Relaxed structures: amorphous Sb43Ga17Ge10S30

A learned potential made each cell by melting and quenching, and DFT then relaxed it at 0 K.

A cell of the glass, with its volume free (17 Ga, 10 Ge, 30 S and 43 Sb atoms), relaxed in r2SCAN+rVV10:
100
Lattice="13.8082 0 0 0 13.8082 0 0 0 13.8082" pbc="T T T"
Sb 2.313 5.037 0.12
Sb 11.493 4.66 0.433
S 12.789 10.773 0.417
Ge 3.663 2.784 0.475
S 6.175 13.758 0.635
Sb 10.214 0.544 0.891
Sb 4.896 6.849 0.895
Sb 0.34 1.034 1.195
S 12.274 6.944 1.179
Sb 6.151 9.605 1.602
Sb 6 3.22 1.688
Sb 10.09 9.876 1.687
Ga 3.924 11.22 1.724
S 2.15 9.636 1.752
S 2.853 1.107 1.872
Ga 0.074 10.53 2.336
Ga 1.583 4.521 2.67
Ge 3.146 7.828 2.804
Sb 9.363 2.438 2.943
Sb 8.782 6.01 2.922
Sb 13.18 3.046 2.997
Sb 10.156 12.461 3.057
Ge 7.004 1.235 3.256
S 0.044 12.57 3.278
Ga 12.942 7.069 3.404
Sb 7.304 12.261 3.373
Sb 6.012 5.516 3.518
Sb 8.198 8.778 3.531
S 1.378 6.638 3.749
S 3.978 12.293 3.716
S 12.6 9.29 3.821
Ga 3.538 1.719 4.189
S 3.222 3.966 4.168
Ga 1.869 12.478 4.554
S 12.027 5.495 4.739
Sb 4.89 8.177 4.86
Ga 10.036 0.91 5.02
Ge 5.757 1.492 5.355
Ga 0.164 2.262 5.394
Ge 9.901 6.032 5.381
S 1.93 0.721 5.606
Ge 6.368 3.894 5.714
Ga 13.232 9.922 6.036
S 12.063 1.146 6.133
S 1.608 10.772 6.125
Sb 7.898 11.45 6.162
S 11.478 11.301 6.33
Sb 8.991 3.685 6.412
Sb 9.591 8.571 6.475
Sb 5.064 10.928 6.577
Sb 8.071 0.459 6.876
S 13.386 7.861 6.869
Sb 7.194 7.107 7.008
S 0.867 3.639 7.084
Sb 3.324 7.182 7.065
Sb 4.428 4.538 7.491
Ga 12.039 13.091 7.525
Sb 3.92 1.463 8.033
Ga 1.836 11.569 8.331
Sb 12.664 4.103 8.392
Sb 5.337 8.719 8.482
S 10.237 0.162 8.662
S 10.505 7.482 8.755
S 0.141 13.138 8.833
Sb 4.241 12.482 8.906
Ge 8.75 4.137 9.027
Ga 0.095 8.212 9.021
S 6.057 1.66 9.271
Ge 6.309 3.913 9.32
Ge 8.475 6.548 9.344
S 2.053 9.461 9.334
S 12.594 10.081 9.594
S 8.806 10.567 9.713
Sb 2.765 5.163 10.187
Ga 10.576 9.304 10.227
Sb 2.241 2.339 10.357
Sb 13.772 5.933 10.373
Ga 9.619 12.583 10.382
Sb 12.809 2.172 10.564
Ga 13.194 11.972 10.788
Sb 9.922 2.779 11.033
Sb 6.799 7.357 11.304
S 7.81 13.661 11.334
Sb 5.553 10.952 11.394
Sb 10.676 5.541 11.637
Ga 1.942 9.818 11.664
Sb 5.627 4.669 11.759
S 1.348 11.975 11.912
S 11.34 12.63 11.862
Sb 4.508 1.683 12.025
S 10.708 8.524 12.348
S 4.035 9.29 12.403
S 0.872 7.997 12.503
Sb 0.018 3.328 13.094
Sb 4.24 12.731 13.228
Sb 7.861 3.468 13.31
Ga 12.748 8.712 13.335
Sb 8.097 10.384 13.355
Sb 8.429 6.297 13.454
Ge 8.111 13.085 13.469

A cell of the glass, with its volume free (17 Ga, 10 Ge, 30 S and 43 Sb atoms), relaxed in r2SCAN+rVV10:
100
Lattice="13.9314 0 0 0 13.9314 0 0 0 13.9314" pbc="T T T"
Sb 6.311 1.313 0.23
S 5.968 4.922 0.224
S 0.259 8.328 0.449
Sb 9.103 11.742 0.353
S 12.365 5.126 0.46
S 2.272 5.397 0.601
Sb 6.3 12.488 1.046
Sb 3.862 2.026 1.569
Ga 4.204 4.674 1.818
Ga 1.559 7.157 1.948
Sb 10.374 1.117 2.112
Ga 8.696 7.337 2.099
Sb 13.004 11.701 2.146
S 7.334 9.116 2.188
Sb 0.682 2.28 2.39
S 3.611 8.211 2.369
Sb 3.47 12.678 2.381
S 10.939 7.822 2.646
Ga 12.274 5.89 2.697
Sb 10.283 12.35 2.977
Sb 7.765 2.022 3.178
S 7.933 5.484 3.178
Sb 0.827 13.52 3.438
Ge 12.216 2.342 3.643
S 0.362 6.288 3.6
Ga 3.539 10.301 3.569
Ge 4.507 6.451 3.655
Sb 7.192 13.182 3.845
S 11.192 4.327 3.909
Sb 4.607 2.343 4.446
Ga 7.288 9.031 4.431
Ge 6.77 6.669 4.711
Sb 1.843 3.201 4.861
Ga 10.629 8.261 4.909
Sb 4.463 13.476 5.019
S 9.212 10.011 5.127
S 5.371 10.132 5.082
S 2.075 10.203 5.311
S 3.141 6.717 5.526
S 12.777 8.949 5.533
Sb 12.224 0.948 5.966
Sb 8.424 2.221 5.977
S 10.011 6.532 6.149
Sb 12.111 11.417 6.057
Sb 1.298 0.642 6.244
Ga 3.687 8.935 6.196
S 6.495 5.485 6.647
Sb 8.831 13.438 6.636
Sb 10.902 3.191 7.153
Sb 5.631 2.261 7.426
Ga 4.462 6.169 7.381
Ga 13.06 7.933 7.583
Sb 0.51 11.888 7.598
Sb 6.227 13.306 7.79
Ga 9.464 7.662 8.024
S 1.373 8.159 8.096
Sb 8.018 9.9 8.105
S 13.191 5.64 8.195
S 4.709 8.412 8.213
Ge 10.56 10.802 8.224
Sb 3.268 1.174 8.617
S 3.281 4.907 8.843
S 11.445 8.747 8.956
Ga 1.377 6.103 9.073
Sb 9.953 1.382 9.202
Sb 3.409 12.228 9.213
S 9.583 5.631 9.273
Sb 13.206 13.616 9.532
Sb 0.672 2.253 9.659
Ge 3.047 9.384 9.652
S 7.744 2.429 9.805
Ga 11.735 5.285 10.025
Sb 10.581 12.021 10.646
Ga 8.274 4.417 10.733
Sb 7.267 12.882 10.707
Sb 11.999 2.781 10.839
Ge 1.232 12.435 10.837
S 6.439 5.808 10.946
Sb 8.299 10.223 10.992
Sb 0.386 9.954 11.134
S 1.124 5.75 11.457
Sb 4.615 1.349 11.594
S 11.714 7 11.642
Sb 4.66 12.287 11.846
Ge 3.776 8.471 12.018
Ge 4.898 4.31 12.069
Sb 1.887 2.171 12.401
Ge 3.168 6.107 12.505
S 9.353 3.865 12.646
Sb 11.99 10.64 12.703
Sb 9.113 0.402 13.004
Ga 13.527 6.612 12.995
Ga 6.763 6.803 13.057
S 5.751 8.788 13.078
Ga 10.457 5.724 13.156
Sb 1.674 13.408 13.277
Sb 2.101 9.981 13.433
Sb 11.888 1.441 13.561
S 8.939 7.35 13.713
Ge 12.996 12.941 13.705

A cell of the glass, with its volume free (17 Ga, 10 Ge, 30 S and 43 Sb atoms), relaxed in r2SCAN+rVV10:
100
Lattice="14.0316 0 0 0 14.0316 0 0 0 14.0316" pbc="T T T"
Sb 6.793 6.24 0.405
Sb 9.715 6.19 0.517
S 10.406 10.738 0.467
Ga 1.506 8.397 0.562
S 2.78 10.318 0.687
Sb 5.025 2.289 0.912
S 6.594 9.633 1.212
S 13.346 8.165 1.35
Sb 7.835 14.025 1.297
Sb 12.311 0.379 1.407
S 2.786 6.91 1.627
Sb 9.267 3.598 1.793
S 12.74 4.62 1.852
Ga 11.314 9.329 2.027
Sb 5.502 12.539 2.447
S 10.032 7.534 2.595
Sb 10.242 12.81 2.614
Sb 2.012 3.46 2.76
Sb 6.823 5.591 3.199
Sb 13.08 6.585 3.303
Ge 1.692 6.007 3.39
Sb 3.684 0.471 3.469
Sb 4.889 3.503 3.629
S 12.311 10.68 3.596
Sb 11.871 2.311 3.705
Sb 5.13 7.814 3.78
Sb 1.374 12.738 3.832
Sb 3.364 10.535 3.938
Sb 8.477 10.357 4.202
Sb 0.575 1.731 4.476
Ge 6.826 12.341 4.698
Sb 8.177 2.026 4.802
Sb 10.549 0.355 5.39
Sb 1.433 8.898 5.378
Sb 3.198 6.599 5.525
Ga 11.711 10.216 5.754
Sb 11.785 4.454 5.94
Sb 6.783 8.681 5.896
Sb 4.997 10.898 6.248
Ge 6.965 0.156 6.344
S 12.393 8.133 6.307
S 9.623 10.865 6.279
Sb 4.302 0.47 6.413
Ge 9.224 3.944 6.49
S 8.327 6.013 6.462
Ga 0.792 12.818 6.462
S 12.651 12.04 7.003
Ge 11.992 2.104 7.104
Sb 4.774 3.212 7.121
Sb 2.031 4.109 7.217
Sb 0.568 1.47 7.432
Ge 2.81 9.765 7.453
S 1.901 11.749 8.214
Ga 12.081 7.872 8.517
Ga 8.462 6.722 8.626
Sb 8.057 13.202 8.644
Ga 3.796 13.027 8.66
Ga 8.913 3.059 8.771
S 9.911 8.55 8.871
S 6.377 7.496 9.003
S 2.974 8.186 9.027
S 12.736 5.781 9.086
S 11.13 2.285 9.222
Ga 12.688 11.568 9.272
S 13.596 9.452 9.502
Ge 5.05 2.456 9.705
Sb 5.875 11.695 9.834
Sb 2.017 5.007 9.999
S 8.963 5.061 10.148
Ga 11.219 4.587 10.224
Sb 7.464 1.457 10.295
S 13.58 13.29 10.391
Sb 3.176 0.784 10.507
Ga 6.374 9.073 10.572
S 10.745 11.497 10.595
Sb 0.814 2.486 10.688
Sb 4.735 4.716 10.996
Ga 10.225 9.284 11.035
Ga 2.877 9.067 11.105
S 2.771 11.295 11.195
Ga 13.442 9.172 11.802
S 8.19 9.025 12.039
S 11.597 8.001 12.232
S 4.808 8.387 12.182
Ge 12.16 12.826 12.166
Sb 12.089 3.191 12.259
S 1.273 7.887 12.315
Ge 5.496 12.245 12.476
Ge 4.286 0.363 12.911
Ga 1.775 11.733 13.147
S 13.598 11.032 13.186
S 7.772 12.595 13.16
Sb 1.206 2.796 13.615
Sb 3.606 4.362 13.623
Sb 13.614 5.171 13.626
Sb 7.313 3.485 13.721
Ga 4.942 10.155 13.712
Sb 10.278 1.672 13.905
Ga 8.236 10.432 13.927
S 2.354 13.74 14.001

A cell of the glass, with its volume free (17 Ga, 10 Ge, 30 S and 43 Sb atoms), relaxed in r2SCAN+rVV10:
100
Lattice="13.9452 0 0 0 13.9452 0 0 0 13.9452" pbc="T T T"
Ga 10.095 4.673 0.023
Sb 4.47 12.236 0.261
Ge 3.02 8.966 0.423
S 11.758 3.175 0.534
Sb 2.991 3.815 0.567
S 12.737 9.802 0.62
Sb 5.108 1.885 0.707
S 11.501 13.348 0.842
Ga 11.369 7.938 0.921
Ga 13.488 4.627 1.074
Sb 4.652 5.836 1.739
S 1.676 7.678 1.69
S 9.513 8.934 1.66
Sb 5.21 9.9 1.705
Sb 0.731 0.822 2.128
S 9.141 5.191 2.134
Sb 7.85 12.83 2.141
S 12.57 6.478 2.246
Ga 12.017 11.412 2.178
Sb 3.664 0.148 2.379
Ge 11.61 1.35 2.391
Sb 8.762 1.599 2.522
Sb 1.234 3.536 2.848
Ga 8.698 7.358 2.987
Sb 6.285 3.838 3.098
Ga 10.978 5.415 3.5
S 0.041 11.349 3.524
S 6.625 7.814 3.615
Sb 9.815 11.33 3.691
Ga 2.135 7.954 3.877
Sb 5.842 12.253 4.26
Sb 4.328 2.205 4.484
S 11.732 3.622 4.547
S 3.196 5.995 4.6
S 3.342 9.637 4.695
S 10.099 7.101 4.838
S 13.93 7.783 4.834
Sb 0.214 13.779 4.823
Sb 10.639 13.737 5.059
Ga 13.46 9.98 5.336
Ge 6.181 0.604 5.573
Sb 8.595 1.761 5.589
S 2.509 13.311 5.585
Sb 6.538 4.543 5.906
Ge 6.768 8.34 5.898
S 11.299 10.05 6.038
Sb 7.664 10.899 5.983
Ga 4.92 6.722 6.087
Ge 8.382 6.481 6.291
Sb 0.494 2.464 6.483
Ge 12.623 4.457 6.516
Ge 2.07 5.682 6.648
Ga 2.877 9.362 6.886
Ge 13.754 6.763 6.988
S 0.711 10.243 7.295
Sb 11.609 12.224 7.308
Ga 2.064 12.142 7.469
Sb 2.981 3.349 7.61
S 3.388 7.271 7.822
Sb 5.443 0.296 8.12
Sb 10.643 3.53 8.113
S 3.836 10.95 8.183
Ge 9.599 5.992 8.346
Sb 13.189 1.012 8.554
Sb 11.434 7.885 8.623
Sb 6.836 11.758 8.568
Sb 7.795 1.659 9.042
S 1.408 13.75 9.019
Sb 6.294 4.199 9.19
Sb 9.554 12.307 9.293
Sb 7.036 8.482 9.37
Ga 9.506 9.611 9.807
S 12.698 6.008 9.918
Sb 1.957 4.387 10.113
Sb 8.04 5.998 10.539
Ga 13.926 2.609 10.592
Sb 11.523 3.85 10.847
Ga 0.799 12.958 11.099
Sb 5.314 9.816 11.295
S 12.538 12.243 11.289
Sb 4.456 3.671 11.412
S 13.765 8.83 11.44
S 2.298 11.402 11.526
Sb 7.267 0.241 11.614
S 10.528 1.235 11.722
Ga 13.026 6.792 12.046
Sb 4.475 0.71 12.085
Sb 3.5 7.678 12.052
S 10.016 9.713 12.114
Ga 12.244 10.185 12.309
S 0.415 0.993 12.35
Ga 12.216 0.123 12.72
Sb 5.658 5.964 12.936
S 8.322 3.712 12.955
S 10.845 6.68 13.004
S 0.485 5.387 13.093
Sb 8.539 11.619 13.29
Ge 8.868 1.53 13.413
Sb 6.98 9.169 13.519
Sb 1.773 11.316 13.926

A cell of the glass, with its volume free (17 Ga, 10 Ge, 30 S and 43 Sb atoms), relaxed in r2SCAN+rVV10:
100
Lattice="13.9695 0 0 0 13.9695 0 0 0 13.9695" pbc="T T T"
S 7.281 11.478 0.298
Sb 0.441 2.151 0.427
S 6.07 4.837 0.442
Ga 2.585 0.61 0.629
Sb 12.135 5.696 0.94
Sb 6.917 9.196 1.141
Sb 10.829 13.433 1.091
S 7.787 1.455 1.17
S 2.971 12.423 1.243
S 4.204 2.013 1.427
Sb 13.404 12.384 1.848
Ga 7.389 3.54 1.946
Sb 9.452 8.992 2.481
Sb 10.756 1.894 2.604
Sb 2.34 6.119 2.851
Sb 13.096 9.428 2.908
Sb 13.468 2.661 3.097
Sb 9.476 4.733 3.056
Sb 4.436 12.939 3.143
Sb 5.272 6.768 3.24
Sb 1.99 9.602 3.535
Sb 0.693 0.146 3.722
Sb 13.005 6.54 3.654
Sb 2.769 3.359 3.796
Sb 5.187 10.242 3.806
Sb 9.388 11.562 3.85
Sb 5.554 4.001 3.94
Sb 8.464 7.183 4.476
Ge 11.822 10.761 4.863
S 7.751 1.527 5.016
Sb 10.331 0.521 5.187
Sb 3.083 11.573 5.335
Ge 11.039 7.254 5.444
Sb 1.935 7.351 5.388
Ga 8.81 3.584 5.456
Sb 7.519 10.288 5.614
Sb 12.941 13.02 5.693
S 4.398 0.991 5.989
Sb 4.812 7.48 5.977
Sb 11.452 3.208 6.064
S 2.498 4.121 6.174
Sb 5.4 4.73 6.742
Ga 6.465 0.762 6.782
Ge 11.555 9.308 6.841
S 7.916 5.006 6.95
S 6.925 12.413 7.038
Ga 2.934 2.128 7.233
Ge 11.597 5.709 7.301
S 0.942 1.145 7.543
Sb 10.078 12.919 7.974
Sb 13.938 9.114 8.124
Sb 0.497 12.049 8.078
Sb 0.179 5.517 8.184
S 11.527 2.238 8.354
Ga 13.799 2.849 8.537
Sb 9.594 10.09 8.536
S 7.352 1.708 8.722
Ge 3.041 8.859 8.887
Ga 5.807 11.705 8.937
S 4.014 13.023 8.928
S 5.516 9.409 9.029
S 3.22 6.551 9.162
S 3.711 2.902 9.325
Sb 9.816 6.248 9.261
Sb 12.363 13.188 9.691
Ga 8.537 13.926 9.891
Ga 5.891 2.801 10.122
Sb 10.064 3.463 10.216
Ge 11.35 10.888 10.445
S 6.38 5.06 10.51
Ge 12.956 9.106 10.634
S 0.177 2.066 10.75
S 6.995 12.475 10.802
S 1.23 11.633 10.883
Ga 4.245 5.88 11.039
Ga 3.283 12.592 10.976
Sb 13.577 5.665 11.135
Ge 11.495 7.202 11.084
Ga 2.417 2.405 11.159
Ga 5.55 9.171 11.312
Ge 2.392 9.633 11.318
S 7.867 9.011 11.43
S 9.621 0.679 11.752
S 6.074 1.769 12.14
Sb 12.325 3.323 12.086
S 3.086 0.527 12.259
S 4.206 10.842 12.272
Ga 8.25 11.155 12.281
S 3.141 4.219 12.413
S 4.618 7.514 12.538
S 10.48 11.215 12.495
Ga 7.412 5.471 12.618
S 9.213 4.075 12.821
Ga 8.246 1.982 12.995
Sb 0.342 9.263 12.996
Ge 8.271 7.687 13.285
Sb 13.116 13.794 13.351
Ga 4.83 3.104 13.565
Sb 10.952 8.004 13.626
Sb 0.758 6.483 13.682

A cell of the glass, with its volume free (17 Ga, 10 Ge, 30 S and 43 Sb atoms), relaxed in r2SCAN+rVV10:
100
Lattice="13.9365 0 0 0 13.9365 0 0 0 13.9365" pbc="T T T"
Sb 7.501 1.697 0.281
Sb 13.463 6.847 0.271
Sb 3.292 13.262 0.341
S 9.222 12.292 0.499
S 1.527 10.333 0.625
Ga 13.54 11.642 0.743
Sb 10.24 2.633 0.886
Ga 5.125 8.228 0.948
S 7.21 9.393 1.01
Ga 6.917 11.738 1.02
Ge 1.201 2.937 1.163
Sb 1.908 5.505 1.172
Ga 11.522 8.512 1.244
Sb 3.715 1.995 1.522
S 5.449 6.052 1.491
S 0.358 13.545 1.734
S 12.18 10.534 2.251
Ge 13.046 2.554 2.509
Ga 10.291 11.843 2.471
S 10.23 7.463 2.736
S 4.123 9.409 2.651
S 6.425 13.092 2.746
Ga 8.446 8.808 2.883
Ga 1.808 9.512 2.854
Ge 2.323 12.929 2.866
S 8.426 4.529 2.989
S 12.544 4.88 2.974
Sb 7.213 2.268 3.144
S 10.991 13.879 3.252
Ga 6.562 5.891 3.414
Ga 0.76 5.918 3.533
S 0.181 8.116 3.478
S 9.11 10.686 4.04
Ga 10.556 4.655 4.119
Sb 3.012 1.152 4.261
S 1.782 11.268 4.282
Ga 9.2 1.065 4.408
S 7.142 7.81 4.496
Ga 7.299 12.104 4.58
S 5.127 4.646 4.722
Ga 5.175 9.05 4.689
Sb 0.242 1.885 4.942
Sb 12.835 13.221 4.924
S 10.721 2.648 5.309
S 1.379 5.137 5.549
S 5.718 10.972 5.711
Ga 3.477 5.848 5.88
S 9.882 5.968 5.882
S 8.348 13.565 5.942
Sb 12.154 9.572 6.115
S 3.922 8.003 6.235
Sb 1.032 9.171 6.702
Ga 6.199 4.599 6.79
S 7.585 2.849 6.883
Ga 9.555 3.91 6.965
Sb 3.355 13.186 7.122
Sb 11.233 13.829 7.262
Sb 11.734 6.997 7.419
S 7.229 6.419 7.612
S 4.072 4.544 7.809
Sb 0.193 2.945 8.089
Sb 1.064 11.702 8.102
Sb 9.029 10.403 8.286
Sb 11.79 11.262 8.435
Sb 5.889 9.57 8.626
Sb 2.707 1.606 8.703
S 10.925 4.108 8.764
Sb 0.859 7.412 9.012
Sb 13.252 0.497 9.249
Sb 4.862 12.141 9.369
Sb 6.477 1.092 9.584
Ge 6.888 5.714 9.701
Sb 10.33 8.236 9.663
Ge 4.434 5.667 9.822
Sb 3.516 8.259 9.936
Ge 7.475 3.439 10.455
Ge 9.891 3.288 10.59
Sb 2.365 11.14 10.598
Sb 0.725 4.461 10.777
Sb 10.706 0.788 10.865
Sb 13.69 9.396 10.887
Sb 8.61 11.459 10.898
Ge 8.144 7.344 10.99
Sb 1.983 0.233 11.211
Sb 12.633 6.478 11.453
Sb 6.591 9.492 11.459
Ge 8.086 0.127 11.555
Sb 4.646 1.312 11.849
Sb 3.738 4.128 11.988
Sb 0.284 2.348 12.642
S 12.598 11.775 12.611
Sb 10.701 4.588 12.772
Sb 3.536 7.445 12.785
Ga 10.433 11.001 12.8
Sb 6.674 4.118 12.912
Ge 1.126 8.612 13.051
S 10.5 8.79 13.196
Sb 8.504 6.298 13.431
S 5.339 12.09 13.395
Sb 11.913 0.792 13.465
